Relaxed crystal structures

Zr4V5Mo3 (P-6m2), relaxed in r2SCAN:
{"group": "P-6m2", "cell": {"a": 5.286, "c": 8.667}, "sites": [["Zr", "2h", "1/3", "2/3", 0.1871], ["Zr", "2i", "2/3", "1/3", 0.3121], ["V", "2g", 0, 0, 0.2568], ["Mo", "3j", 0.8315, 0.1685, 0], ["V", "3k", 0.1665, 0.8335, 0.5]]}

Zr4V5Mo3 (P-6m2), relaxed in PBEsol:
{"group": "P-6m2", "cell": {"a": 5.243, "c": 8.411}, "sites": [["Zr", "2h", "1/3", "2/3", 0.1904], ["Zr", "2i", "2/3", "1/3", 0.3154], ["V", "2g", 0, 0, 0.2604], ["Mo", "3j", 0.8318, 0.1682, 0], ["V", "3k", 0.1682, 0.8318, 0.5]]}

Zr18Mo8NiSi (P-6m2), relaxed in r2SCAN:
{"group": "P-6m2", "cell": {"a": 8.752, "c": 8.617}, "sites": [["Zr", "6n", 0.1959, 0.8041, 0.2025], ["Zr", "6n", 0.799, 0.201, 0.3054], ["Zr", "3j", 0.5389, 0.4611, 0], ["Zr", "3k", 0.4594, 0.5406, 0.5], ["Mo", "3j", 0.8913, 0.1087, 0], ["Mo", "3k", 0.1093, 0.8907, 0.5], ["Mo", "2g", 0, 0, 0.2512], ["Si", "1c", "1/3", "2/3", 0], ["Ni", "1f", "2/3", "1/3", 0.5]]}

Zr18Nb5Mo3Co2 (P-6m2), relaxed in r2SCAN:
{"group": "P-6m2", "cell": {"a": 8.911, "c": 8.415}, "sites": [["Zr", "6n", 0.2029, 0.7971, 0.1876], ["Zr", "6n", 0.7968, 0.2032, 0.3073], ["Zr", "3j", 0.5433, 0.4567, 0], ["Zr", "3k", 0.4581, 0.5419, 0.5], ["Mo", "3j", 0.8865, 0.1135, 0], ["Nb", "3k", 0.1135, 0.8865, 0.5], ["Nb", "2g", 0, 0, 0.2415], ["Co", "1c", "1/3", "2/3", 0], ["Co", "1f", "2/3", "1/3", 0.5]]}

Zr18Ti5Mo3Co2 (P-6m2), relaxed in r2SCAN:
{"group": "P-6m2", "cell": {"a": 8.953, "c": 8.285}, "sites": [["Zr", "6n", 0.2025, 0.7975, 0.1863], ["Zr", "6n", 0.7959, 0.2041, 0.3051], ["Zr", "3j", 0.5425, 0.4575, 0], ["Zr", "3k", 0.4584, 0.5416, 0.5], ["Mo", "3j", 0.8855, 0.1145, 0], ["Ti", "3k", 0.1149, 0.8851, 0.5], ["Ti", "2g", 0, 0, 0.2366], ["Co", "1c", "1/3", "2/3", 0], ["Co", "1f", "2/3", "1/3", 0.5]]}

Zr4Mo3Tc5 (P-6m2), relaxed in r2SCAN:
{"group": "P-6m2", "cell": {"a": 5.263, "c": 8.748}, "sites": [["Zr", "2h", "1/3", "2/3", 0.194], ["Zr", "2i", "2/3", "1/3", 0.3132], ["Tc", "2g", 0, 0, 0.2562], ["Mo", "3j", 0.8309, 0.1691, 0], ["Tc", "3k", 0.1715, 0.8285, 0.5]]}

HfZrTiMo3 (P-6m2), relaxed in r2SCAN:
{"group": "P-6m2", "cell": {"a": 5.312, "c": 8.894}, "sites": [["Zr", "2h", "1/3", "2/3", 0.188], ["Hf", "2i", "2/3", "1/3", 0.3142], ["Ti", "2g", 0, 0, 0.2506], ["Mo", "3j", 0.8302, 0.1698, 0], ["Mo", "3k", 0.1696, 0.8304, 0.5]]}

MoRh7 (P-6m2), relaxed in r2SCAN:
{"group": "P-6m2", "cell": {"a": 5.446, "c": 4.327}, "sites": [["Mo", "1a", 0, 0, 0], ["Rh", "1d", "1/3", "2/3", 0.5], ["Rh", "3j", 0.4988, 0.5012, 0], ["Rh", "3k", 0.8324, 0.1676, 0.5]]}

MoRh6Pd (P-6m2), relaxed in r2SCAN:
{"group": "P-6m2", "cell": {"a": 5.463, "c": 4.343}, "sites": [["Mo", "1a", 0, 0, 0], ["Pd", "1d", "1/3", "2/3", 0.5], ["Rh", "3j", 0.5, 0.5, 0], ["Rh", "3k", 0.8324, 0.1676, 0.5]]}

MoRh7 (P-6m2), relaxed in r2SCAN:
{"group": "P-6m2", "cell": {"a": 5.415, "c": 13.141}, "sites": [["Mo", "1e", "2/3", "1/3", 0], ["Rh", "3j", 0.1669, 0.8331, 0], ["Rh", "2g", 0, 0, 0.1657], ["Rh", "6n", 0.4998, 0.5002, 0.1671], ["Mo", "2h", "1/3", "2/3", 0.3418], ["Rh", "6n", 0.8346, 0.1654, 0.3318], ["Rh", "1b", 0, 0, 0.5], ["Rh", "3k", 0.5015, 0.4985, 0.5]]}

MoRh8 (P-6m2), relaxed in r2SCAN:
{"group": "P-6m2", "cell": {"a": 8.153, "c": 4.337}, "sites": [["Rh", "1a", 0, 0, 0], ["Mo", "1c", "1/3", "2/3", 0], ["Mo", "1e", "2/3", "1/3", 0], ["Rh", "6l", 0.3364, -0.0001, 0], ["Rh", "3k", 0.111, 0.889, 0.5], ["Rh", "3k", 0.4447, 0.5553, 0.5], ["Rh", "3k", 0.7791, 0.2209, 0.5]]}

Mo2Rh15Pd (P-6m2), relaxed in r2SCAN:
{"group": "P-6m2", "cell": {"a": 8.163, "c": 4.348}, "sites": [["Pd", "1a", 0, 0, 0], ["Mo", "1c", "1/3", "2/3", 0], ["Mo", "1e", "2/3", "1/3", 0], ["Rh", "6l", 0.3388, 0.0005, 0], ["Rh", "3k", 0.112, 0.888, 0.5], ["Rh", "3k", 0.4443, 0.5557, 0.5], ["Rh", "3k", 0.7796, 0.2204, 0.5]]}

MoRh8 (I4/mmm), relaxed in r2SCAN:
{"group": "I4/mmm", "cell": {"a": 8.095, "c": 3.81}, "sites": [["Mo", "2a", 0, 0, 0], ["Rh", "8h", 0.3373, 0.3373, 0], ["Rh", "8i", 0.3314, 0, 0]]}

MoRh8 (C2/m), relaxed in r2SCAN:
{"group": "C2/m", "cell": {"a": 11.442, "b": 3.818, "c": 6.028, "beta": 108.47}, "sites": [["Mo", "2a", 0, 0, 0], ["Rh", "4i", 0.6612, 0, -0.0008], ["Rh", "4i", 0.555, 0, 0.3304], ["Rh", "4i", 0.2218, 0, 0.33], ["Rh", "4i", 0.8882, 0, 0.3265]]}
